Relaxed structures: RbKBrI

Biaxial strain was applied to RbKBrI in the (110) plane. Positive strain is tensile. Indices refer to the conventional cell of the ordered crystal (P4/mmm). The atoms and the rest of the lattice relaxed, so that the only stress is the imposed one.

RbKBrI (P4/mmm), relaxed in PBEsol (VASP):
{"group": "P4/mmm", "cell": {"a": 4.892, "c": 7.034}, "sites": [["Br", "1b", 0, 0, 0.5], ["I", "1c", 0.5, 0.5, 0], ["K", "1a", 0, 0, 0], ["Rb", "1d", 0.5, 0.5, 0.5]]}

RbKBrI (P4/mmm), relaxed in LDA (CP2K):
{"group": "P4/mmm", "cell": {"a": 4.78, "c": 6.869}, "sites": [["Br", "1b", 0, 0, 0.5], ["I", "1c", 0.5, 0.5, 0], ["K", "1a", 0, 0, 0], ["Rb", "1d", 0.5, 0.5, 0.5]]}

RbKBrI (P4/mmm), -1.6% biaxial strain in the (110) plane, relaxed in PBEsol (VASP):
{"group": "Cmmm", "cell": {"a": 6.808, "b": 6.945, "c": 6.922}, "sites": [["Br", "2d", 0, 0, 0.5], ["I", "2b", 0, 0.5, 0], ["K", "2a", 0, 0, 0], ["Rb", "2c", 0, 0.5, 0.5]]}

RbKBrI (P4/mmm), -1.6% biaxial strain in the (110) plane, relaxed in LDA (CP2K):
{"group": "Cmmm", "cell": {"a": 6.653, "b": 6.779, "c": 6.759}, "sites": [["Br", "2d", 0, 0, 0.5], ["I", "2b", 0, 0.5, 0], ["K", "2a", 0, 0, 0], ["Rb", "2c", 0, 0.5, 0.5]]}

RbKBrI (P4/mmm), -0.8% biaxial strain in the (110) plane, relaxed in PBEsol (VASP):
{"group": "Cmmm", "cell": {"a": 6.863, "b": 6.932, "c": 6.978}, "sites": [["Br", "2d", 0, 0, 0.5], ["I", "2b", 0, 0.5, 0], ["K", "2a", 0, 0, 0], ["Rb", "2c", 0, 0.5, 0.5]]}

RbKBrI (P4/mmm), -0.8% biaxial strain in the (110) plane, relaxed in LDA (CP2K):
{"group": "Cmmm", "cell": {"a": 6.707, "b": 6.769, "c": 6.814}, "sites": [["Br", "2d", 0, 0, 0.5], ["I", "2b", 0, 0.5, 0], ["K", "2a", 0, 0, 0], ["Rb", "2c", 0, 0.5, 0.5]]}

RbKBrI (P4/mmm), +0.8% biaxial strain in the (110) plane, relaxed in PBEsol (VASP):
{"group": "Cmmm", "cell": {"a": 6.906, "b": 6.974, "c": 7.09}, "sites": [["Br", "2d", 0, 0, 0.5], ["I", "2b", 0, 0.5, 0], ["K", "2a", 0, 0, 0], ["Rb", "2c", 0, 0.5, 0.5]]}

RbKBrI (P4/mmm), +0.8% biaxial strain in the (110) plane, relaxed in LDA (CP2K):
{"group": "Cmmm", "cell": {"a": 6.752, "b": 6.815, "c": 6.924}, "sites": [["Br", "2d", 0, 0, 0.5], ["I", "2b", 0, 0.5, 0], ["K", "2a", 0, 0, 0], ["Rb", "2c", 0, 0.5, 0.5]]}

RbKBrI (P4/mmm), +1.6% biaxial strain in the (110) plane, relaxed in PBEsol (VASP):
{"group": "Cmmm", "cell": {"a": 6.893, "b": 7.029, "c": 7.147}, "sites": [["Br", "2d", 0, 0, 0.5], ["I", "2b", 0, 0.5, 0], ["K", "2a", 0, 0, 0], ["Rb", "2c", 0, 0.5, 0.5]]}

RbKBrI (P4/mmm), +1.6% biaxial strain in the (110) plane, relaxed in LDA (CP2K):
{"group": "Cmmm", "cell": {"a": 6.741, "b": 6.869, "c": 6.979}, "sites": [["Br", "2d", 0, 0, 0.5], ["I", "2b", 0, 0.5, 0], ["K", "2a", 0, 0, 0], ["Rb", "2c", 0, 0.5, 0.5]]}

RbKBrI (P4/mmm), +1.6% biaxial strain in the (110) plane, other dimensions held, relaxed in PBEsol (VASP):
{"group": "Cmmm", "cell": {"a": 6.918, "b": 7.029, "c": 7.147}, "sites": [["Br", "2d", 0, 0, 0.5], ["I", "2b", 0, 0.5, 0], ["K", "2a", 0, 0, 0], ["Rb", "2c", 0, 0.5, 0.5]]}

RbKBrI (P4/mmm), +1.6% biaxial strain in the (110) plane, other dimensions held, relaxed in LDA (CP2K):
{"group": "Cmmm", "cell": {"a": 6.761, "b": 6.869, "c": 6.979}, "sites": [["Br", "2d", 0, 0, 0.5], ["I", "2b", 0, 0.5, 0], ["K", "2a", 0, 0, 0], ["Rb", "2c", 0, 0.5, 0.5]]}
